Relaxed surfaces of Sc6Se2S (P-31m)

Miller indices refer to the conventional cell with roughly a = 6.2 Å, c = 5.9 Å. A slab's termination, or an adsorbate's site, needn't be the most stable one. Unless it was free, the lattice is the bulk crystal's, which may come from another functional.

A (2-1-11) slab (8 S, 48 Sc and 16 Se atoms), relaxed in r2SCAN+rVV10:
72
Lattice="10.7244 0 0 0 13.3415 0 0 0 23.4941" pbc="T T F"
Se 1.796 3.827 7.301
Se 8.928 3.827 7.301
Se 3.566 10.498 7.301
Se 7.158 10.498 7.301
S 5.362 3.818 7.507
S 0 10.489 7.507
Sc 0 1.847 7.712
Sc 3.621 1.907 7.701
Sc 7.103 1.907 7.701
Sc 5.362 8.518 7.712
Sc 1.741 8.577 7.701
Sc 8.983 8.577 7.701
Sc 0 5.747 7.927
Sc 3.617 5.724 7.893
Sc 7.107 5.724 7.893
Sc 1.745 12.395 7.893
Sc 5.362 12.418 7.927
Sc 8.98 12.395 7.893
Sc 1.733 3.238 10.134
Sc 5.362 3.213 10.132
Sc 8.991 3.238 10.134
Sc 0 9.883 10.132
Sc 3.629 9.909 10.134
Sc 7.095 9.909 10.134
Sc 3.611 0.481 10.4
Sc 7.114 0.481 10.4
S 0 5.183 10.389
Se 3.568 5.17 10.44
Se 7.156 5.17 10.44
Sc 1.752 7.152 10.4
Sc 8.973 7.152 10.4
Se 1.794 11.84 10.44
Se 8.931 11.84 10.44
S 5.362 11.854 10.389
Sc 0 0.519 10.514
Sc 5.362 7.189 10.514
Sc 0 4.715 12.98
Sc 5.362 11.386 12.98
S 0 0.05 13.105
Se 3.568 0.064 13.054
Se 7.156 0.064 13.054
Sc 3.611 4.753 13.094
Sc 7.114 4.753 13.094
Se 1.794 6.735 13.054
S 5.362 6.721 13.105
Se 8.931 6.735 13.054
Sc 1.752 11.424 13.094
Sc 8.973 11.424 13.094
Sc 1.733 1.996 13.36
Sc 5.362 2.021 13.362
Sc 8.991 1.996 13.36
Sc 0 8.692 13.362
Sc 3.629 8.667 13.36
Sc 7.095 8.667 13.36
Sc 1.745 6.181 15.601
Sc 5.362 6.158 15.567
Sc 8.98 6.181 15.601
Sc 0 12.829 15.567
Sc 3.617 12.851 15.601
Sc 7.107 12.851 15.601
Sc 3.621 3.327 15.793
Sc 7.103 3.327 15.793
Sc 0 3.387 15.782
Sc 1.741 9.998 15.793
Sc 8.983 9.998 15.793
Sc 5.362 10.058 15.782
S 5.362 1.416 15.987
S 0 8.087 15.987
Se 1.796 1.407 16.193
Se 8.928 1.407 16.193
Se 3.566 8.078 16.193
Se 7.158 8.078 16.193

A (11-22) slab (10 S, 60 Sc and 20 Se atoms), relaxed in r2SCAN+rVV10:
90
Lattice="10.7244 0 0 0 17.1175 0 0 0 23.9166" pbc="T T F"
Se 1.805 1.781 7.425
Se 8.92 1.781 7.425
Se 1.805 10.34 7.425
Se 8.92 10.34 7.425
S 5.362 1.824 7.638
S 5.362 10.382 7.638
Sc 1.783 4.399 7.747
Sc 5.362 4.354 7.735
Sc 8.942 4.399 7.747
Sc 5.362 12.913 7.735
Sc 1.783 12.957 7.747
Sc 8.942 12.957 7.747
Sc 5.362 7.846 8.044
Sc 5.362 16.404 8.044
Sc 1.707 7.77 8.107
Sc 9.018 7.77 8.107
Sc 1.707 16.329 8.107
Sc 9.018 16.329 8.107
Sc 0 2.229 9.457
Sc 3.577 2.284 9.462
Sc 7.148 2.284 9.462
Sc 0 10.788 9.457
Sc 3.577 10.843 9.462
Sc 7.148 10.843 9.462
S 0 8.208 9.903
Se 3.566 8.204 9.897
Se 7.158 8.204 9.897
S 0 16.767 9.903
Se 3.566 16.763 9.897
Se 7.158 16.763 9.897
Sc 0 5.531 10
Sc 3.622 5.504 10.027
Sc 7.102 5.504 10.027
Sc 0 14.09 10
Sc 3.622 14.063 10.027
Sc 7.102 14.063 10.027
Sc 1.725 0.021 11.796
Sc 8.999 0.021 11.796
Sc 5.362 8.516 11.846
Sc 1.725 8.58 11.796
Sc 8.999 8.58 11.796
Sc 5.362 17.074 11.846
Se 1.794 5.919 11.958
S 5.362 5.919 11.958
Se 8.93 5.919 11.958
Se 1.794 14.478 11.958
S 5.362 14.478 11.958
Se 8.93 14.478 11.958
Sc 1.725 3.258 12.12
Sc 5.362 3.323 12.071
Sc 8.999 3.258 12.12
Sc 1.725 11.817 12.12
Sc 8.999 11.817 12.12
Sc 5.362 11.881 12.071
Sc 0 6.307 13.916
Sc 3.622 6.334 13.889
Sc 7.102 6.334 13.889
Sc 0 14.866 13.916
Sc 3.622 14.893 13.889
Sc 7.102 14.893 13.889
S 0 3.63 14.013
Se 3.566 3.634 14.02
Se 7.158 3.634 14.02
S 0 12.189 14.013
Se 3.566 12.192 14.02
Se 7.158 12.192 14.02
Sc 3.577 0.995 14.454
Sc 7.148 0.995 14.454
Sc 0 1.05 14.459
Sc 0 9.609 14.459
Sc 3.577 9.554 14.454
Sc 7.148 9.554 14.454
Sc 1.707 4.068 15.81
Sc 9.018 4.068 15.81
Sc 1.707 12.626 15.81
Sc 9.018 12.626 15.81
Sc 5.362 3.992 15.873
Sc 5.362 12.551 15.873
Sc 1.783 7.439 16.169
Sc 8.942 7.439 16.169
Sc 5.362 7.484 16.181
Sc 1.783 15.998 16.169
Sc 5.362 16.043 16.181
Sc 8.942 15.998 16.169
S 5.362 1.456 16.278
S 5.362 10.014 16.278
Se 1.805 1.498 16.492
Se 8.92 1.498 16.492
Se 1.805 10.057 16.492
Se 8.92 10.057 16.492

A (10-11) slab (6 S, 36 Sc and 12 Se atoms), relaxed in r2SCAN+rVV10:
54
Lattice="6.1918 0 0 0 15.9584 0 0 0 25.9556" pbc="T T F"
Se 2.932 5.63 7.37
Se 6.028 13.61 7.37
Sc 0.99 0.007 7.764
Sc 4.086 7.986 7.764
Sc 1.889 3.272 8.078
Sc 4.985 11.252 8.078
Sc 0.99 6.739 8.944
Sc 4.086 14.718 8.944
S 6.089 4.382 8.966
S 2.993 12.362 8.966
Sc 5.201 1.926 9.292
Sc 2.105 9.905 9.292
Sc 4.074 5.666 9.982
Sc 0.978 13.646 9.982
Se 3.1 3.201 10.365
Se 0.004 11.18 10.365
Sc 2.092 0.703 10.537
Sc 5.188 8.682 10.537
Sc 0.998 4.484 11.396
Sc 4.094 12.464 11.396
Se 0.014 2.013 11.705
Se 3.11 9.992 11.705
Sc 2.007 7.542 11.814
Sc 5.103 15.521 11.814
Sc 4.092 3.177 12.856
Sc 0.996 11.156 12.856
S 3.096 0.772 12.978
S 0 8.751 12.978
Sc 5.196 6.346 13.099
Sc 2.1 14.325 13.099
Sc 1.089 1.982 14.142
Sc 4.185 9.961 14.142
Se 3.081 7.511 14.251
Se 6.177 15.49 14.251
Sc 2.097 5.039 14.56
Sc 5.193 13.018 14.56
Sc 4.1 0.841 15.418
Sc 1.004 8.82 15.418
Se 6.188 6.323 15.591
Se 3.092 14.302 15.591
Sc 5.213 3.857 15.973
Sc 2.117 11.836 15.973
Sc 4.086 7.598 16.663
Sc 0.99 15.577 16.663
Sc 2.106 2.784 17.012
S 3.199 5.141 16.99
Sc 5.202 10.764 17.012
S 0.103 13.12 16.99
Sc 1.207 6.251 17.878
Sc 4.303 14.23 17.878
Sc 5.201 1.537 18.192
Sc 2.106 9.516 18.192
Se 0.164 3.893 18.585
Se 3.26 11.872 18.585

A (2-1-12) slab (10 S, 60 Sc and 20 Se atoms), relaxed in r2SCAN+rVV10:
90
Lattice="10.7244 0 0 0 17.1175 0 0 0 24.4774" pbc="T T F"
Se 3.565 8.493 7.599
Se 7.159 8.493 7.599
Se 3.565 17.052 7.599
Se 7.159 17.052 7.599
Sc 1.69 1.809 7.686
Sc 9.034 1.809 7.686
Sc 5.362 1.904 7.744
Sc 1.69 10.368 7.686
Sc 9.034 10.368 7.686
Sc 5.362 10.463 7.744
S 0 8.484 7.829
S 0 17.042 7.829
Sc 1.746 6.715 8.57
Sc 5.362 6.687 8.576
Sc 8.978 6.715 8.57
Sc 5.362 15.246 8.576
Sc 1.746 15.274 8.57
Sc 8.978 15.274 8.57
Sc 3.616 4.089 9.632
Sc 7.108 4.089 9.632
Sc 3.616 12.648 9.632
Sc 7.108 12.648 9.632
Sc 0 4.151 9.701
Sc 0 12.71 9.701
Se 1.793 2.195 10.21
S 5.362 2.192 10.177
Se 8.932 2.195 10.21
Se 1.793 10.754 10.21
S 5.362 10.751 10.177
Se 8.932 10.754 10.21
Sc 0 0.234 10.493
Sc 3.626 0.269 10.46
Sc 7.099 0.269 10.46
Sc 0 8.793 10.493
Sc 3.626 8.828 10.46
Sc 7.099 8.828 10.46
Sc 1.754 6.328 11.63
Sc 8.97 6.328 11.63
Sc 1.754 14.887 11.63
Sc 8.97 14.887 11.63
Sc 5.362 6.425 11.717
Sc 5.362 14.983 11.717
S 0 4.479 12.239
Se 3.591 4.479 12.239
Se 7.133 4.479 12.239
S 0 13.038 12.239
Se 3.591 13.038 12.239
Se 7.133 13.038 12.239
Sc 5.362 2.534 12.76
Sc 1.754 2.631 12.847
Sc 8.97 2.631 12.847
Sc 5.362 11.093 12.76
Sc 1.754 11.189 12.847
Sc 8.97 11.189 12.847
Sc 3.626 0.131 14.018
Sc 7.099 0.131 14.018
Sc 0 0.166 13.984
Sc 0 8.725 13.984
Sc 3.626 8.69 14.018
Sc 7.099 8.69 14.018
Se 1.793 6.764 14.267
S 5.362 6.767 14.3
Se 8.932 6.764 14.267
Se 1.793 15.322 14.267
S 5.362 15.326 14.3
Se 8.932 15.322 14.267
Sc 0 4.808 14.776
Sc 3.616 4.869 14.845
Sc 7.108 4.869 14.845
Sc 0 13.367 14.776
Sc 3.616 13.428 14.845
Sc 7.108 13.428 14.845
Sc 1.746 2.244 15.908
Sc 8.978 2.244 15.908
Sc 5.362 2.271 15.902
Sc 1.746 10.803 15.908
Sc 5.362 10.83 15.902
Sc 8.978 10.803 15.908
S 0 0.475 16.648
S 0 9.034 16.648
Sc 5.362 7.055 16.733
Sc 5.362 15.614 16.733
Sc 1.69 7.15 16.791
Sc 9.034 7.15 16.791
Sc 1.69 15.709 16.791
Sc 9.034 15.709 16.791
Se 3.565 0.466 16.878
Se 7.159 0.466 16.878
Se 3.565 9.024 16.878
Se 7.159 9.024 16.878

A (2-1-12) slab (10 S, 60 Sc and 20 Se atoms, net moment 6.1 μB), relaxed in r2SCAN+rVV10:
90
Lattice="10.7244 0 0 0 17.1175 0 0 0 26.6147" pbc="T T F"
Se 3.554 17.033 7.599
Se 7.171 17.033 7.599
Sc 1.669 1.774 7.726
Sc 9.055 1.774 7.726
Sc 5.362 1.845 7.804
S 0 17.022 7.889
Sc 1.76 15.31 8.642
Sc 5.362 15.276 8.624
Sc 8.965 15.31 8.642
Sc 3.625 12.674 9.641
Sc 7.1 12.674 9.641
Sc 3.677 4.015 9.678
Sc 7.047 4.015 9.678
Sc 0 4.12 9.749
Se 1.807 10.681 9.735
Se 8.917 10.681 9.735
Sc 0 12.706 9.683
S 5.362 10.734 9.974
Se 1.799 2.213 10.241
S 5.362 2.17 10.235
Se 8.926 2.213 10.241
Sc 3.626 0.274 10.467
Sc 7.099 0.274 10.467
Sc 0 0.26 10.55
Sc 0 8.946 10.701
Sc 3.639 8.968 10.725
Sc 7.085 8.968 10.725
Sc 1.758 14.849 11.655
Sc 8.966 14.849 11.655
Sc 5.362 14.9 11.693
Sc 1.749 6.403 11.796
Sc 8.976 6.403 11.796
Sc 5.362 6.486 11.882
S 0 12.985 12.184
Se 3.569 12.958 12.221
Se 7.156 12.958 12.221
S 0 4.527 12.294
Se 3.582 4.521 12.285
Se 7.143 4.521 12.285
Sc 1.708 11.074 12.634
Sc 9.016 11.074 12.634
Sc 5.362 2.564 12.723
Sc 5.362 11.024 12.735
Sc 1.734 2.656 12.822
Sc 8.99 2.656 12.822
Sc 3.628 17.101 13.793
Sc 7.097 17.101 13.793
Sc 0 0.075 13.892
Sc 0 8.733 13.88
Sc 3.654 8.683 13.981
Sc 7.07 8.683 13.981
Se 1.781 15.236 14.329
S 5.362 15.231 14.32
Se 8.944 15.236 14.329
Se 1.794 6.8 14.394
S 5.362 6.773 14.431
Se 8.931 6.8 14.394
Sc 0 13.271 14.733
Sc 3.613 13.354 14.818
Sc 7.111 13.354 14.818
Sc 0 4.858 14.921
Sc 3.604 4.908 14.959
Sc 7.121 4.908 14.959
Sc 1.723 10.79 15.889
Sc 5.362 10.812 15.914
Sc 9.001 10.79 15.889
Sc 1.736 2.366 16.148
Sc 5.362 2.38 16.064
Sc 8.988 2.366 16.148
Se 3.563 0.427 16.373
Se 7.161 0.427 16.373
S 0 0.47 16.38
S 0 9.024 16.641
Sc 5.362 7.051 16.932
Se 3.555 9.076 16.88
Se 7.169 9.076 16.88
Sc 5.362 15.637 16.865
Sc 1.685 15.742 16.936
Sc 9.039 15.742 16.936
Sc 1.737 7.083 16.973
Sc 8.987 7.083 16.973
Sc 3.603 4.447 17.973
Sc 7.122 4.447 17.973
Sc 0 4.481 17.991
S 5.362 2.736 18.726
Sc 0 0.794 18.811
Sc 3.693 0.866 18.889
Sc 7.032 0.866 18.889
Se 1.808 2.725 19.016
Se 8.916 2.725 19.016

A (0001) slab (2 S, 12 Sc and 4 Se atoms, net moment 3.9 μB), relaxed in r2SCAN+rVV10:
18
Lattice="6.1918 0 0 -3.0959 5.3622 0 0 0 24.1509" pbc="T T F"
Sc 1.953 0 7.541
Sc -0.977 1.692 7.541
Sc 2.119 3.671 7.541
Se 3.096 1.787 9.112
Se 0 3.575 9.112
S 0 0 9.185
Sc 4.172 0 10.781
Sc 1.01 1.749 10.781
Sc -2.086 3.613 10.781
Sc 2.02 0 13.369
Sc -1.01 1.749 13.369
Sc 2.086 3.613 13.369
S 0 0 14.966
Se 3.096 1.787 15.039
Se 0 3.575 15.039
Sc 4.239 0 16.61
Sc 0.977 1.692 16.61
Sc -2.119 3.671 16.61

A (10-12) slab (8 S, 48 Sc and 16 Se atoms, net moment 3.8 μB), relaxed in r2SCAN+rVV10:
72
Lattice="6.1918 0 0 0 24.489 0 0 0 26.4952" pbc="T T F"
Sc 2.164 8.36 7.824
S 2.941 10.708 8.06
Sc 5.17 6.554 8.568
Se 6.125 21.156 8.576
Se 6.036 9.026 8.68
Sc 5.306 18.665 8.668
Sc 4.016 12.766 8.98
Sc 1.956 5.099 9.25
Sc 1.988 17.04 9.422
Se 3.018 19.463 9.527
Sc 1.01 11.234 9.715
Sc 1.005 23.299 9.651
Sc 5.261 3.494 10.02
Se 3.104 7.376 9.968
Sc 5.194 15.636 10.271
Sc 4.048 9.825 10.368
Sc 4.18 21.743 10.383
S 0.007 5.784 10.723
S 0.034 17.935 10.814
Sc 2.1 1.703 10.94
Sc 2.081 13.972 11.12
Sc 0.989 20.315 11.104
Sc 0.915 8.174 11.212
Se 3.11 4.129 11.425
Sc 5.115 0.161 11.635
Se 3.087 16.396 11.68
Sc 5.089 12.46 11.859
Sc 4.147 18.806 12.071
Sc 4.205 6.494 12.175
Se 0.005 2.546 12.285
Se 6.184 14.817 12.549
Sc 2.089 23.116 12.47
Sc 2.069 10.953 12.709
Sc 1.03 4.939 12.934
S 3.106 0.975 13.123
Sc 0.981 17.243 13.088
S 3.086 13.282 13.373
Sc 5.211 21.503 13.407
Sc 5.161 9.318 13.561
Sc 4.122 3.304 13.786
Se 0.008 23.929 13.947
Sc 4.103 15.63 14.025
Se 6.187 11.711 14.211
Sc 1.986 7.763 14.32
Sc 2.045 19.94 14.425
Sc 1.103 1.798 14.636
Se 3.105 22.35 14.815
Sc 1.076 14.097 14.86
Se 3.082 10.128 15.071
Sc 5.277 6.084 15.283
Sc 4.111 0.285 15.375
Sc 5.203 18.431 15.391
Sc 4.091 12.554 15.555
S 6.158 20.811 15.681
S 6.185 8.473 15.772
Sc 2.144 4.432 16.127
Sc 2.012 17.003 16.112
Sc 0.998 23.11 16.224
Se 3.088 6.881 16.527
Sc 0.931 10.763 16.475
Sc 5.182 3.023 16.781
Sc 5.187 15.447 16.844
Se 3.174 19.283 16.968
Sc 4.204 21.706 17.073
Sc 4.236 9.158 17.245
Sc 2.176 1.491 17.515
Se 0.155 5.231 17.815
Sc 0.886 20.081 17.827
Sc 1.022 7.703 17.927
Se 0.067 17.59 17.919
S 3.251 3.549 18.435
Sc 4.028 5.897 18.671

A (20-23) slab (8 S, 48 Sc and 16 Se atoms, net moment 0.5 μB), relaxed in r2SCAN+rVV10:
72
Lattice="6.1918 0 0 3.0959 19.9609 0 0 0 27.5943" pbc="T T F"
Se 6.078 10.05 7.39
Sc 5.271 7.577 7.74
S 6.068 19.278 8.14
Sc 7.126 12.297 8.245
Sc 5.313 16.877 8.198
Se 2.982 8.469 8.503
Sc 1.977 6.044 8.647
Sc 4.03 1.51 8.748
Se 2.998 17.698 9
Sc 4.139 10.836 9.14
Sc 8.274 15.216 9.244
Sc 5.207 4.65 9.617
Sc 1.036 0.105 9.679
S 6.206 7.033 9.932
Sc 7.134 9.457 9.987
Sc 5.126 13.847 10.105
Se 6.208 16.286 10.491
Sc 7.185 18.773 10.54
Sc 2.115 3.083 10.675
Se 3.112 5.57 10.936
Sc 4.123 8.055 11.065
Sc 2.056 12.4 11.091
S 3.115 14.816 11.481
Sc 5.094 1.674 11.619
Sc 4.022 17.275 11.62
Se 6.209 4.101 11.989
Sc 7.204 6.575 12.219
Sc 5.196 10.917 12.179
Se 6.201 13.39 12.51
Sc 2.073 0.297 12.663
Sc 7.318 15.813 12.831
S 3.106 2.687 13.032
Sc 1.991 9.514 13.186
Sc 4.126 5.071 13.352
Se 3.105 11.925 13.531
Sc 4.113 14.387 13.839
Sc 8.27 18.744 13.756
Se 6.183 1.245 14.063
Sc 5.162 8.099 14.242
Sc 1.105 3.656 14.408
S 6.181 10.483 14.562
Sc 5.066 17.317 14.763
Sc 7.214 12.873 14.931
Se 6.183 19.741 15.084
Sc 4.092 2.253 15.415
Sc 2.084 6.594 15.375
Se 3.079 9.069 15.605
Sc 4.194 11.496 15.975
Sc 8.361 15.856 15.975
S 3.076 18.315 16.113
Sc 1.04 0.769 16.503
Sc 5.165 5.115 16.529
Se 6.176 7.6 16.658
Sc 7.172 10.086 16.919
Sc 5.199 14.358 17.054
Se 6.176 16.845 17.103
Sc 7.258 19.284 17.49
Sc 2.153 3.713 17.607
S 3.082 6.137 17.662
Sc 2.06 13.064 17.915
Sc 4.081 8.519 17.977
Sc 4.109 17.915 18.35
Sc 5.148 2.333 18.454
Se 3.194 15.433 18.594
Sc 5.258 11.659 18.846
Sc 1.119 7.126 18.947
Se 6.306 4.701 19.092
Sc 2.162 0.873 19.349
Sc 7.071 16.254 19.396
S 6.316 13.853 19.454
Sc 4.017 5.593 19.854
Se 3.209 3.12 20.204
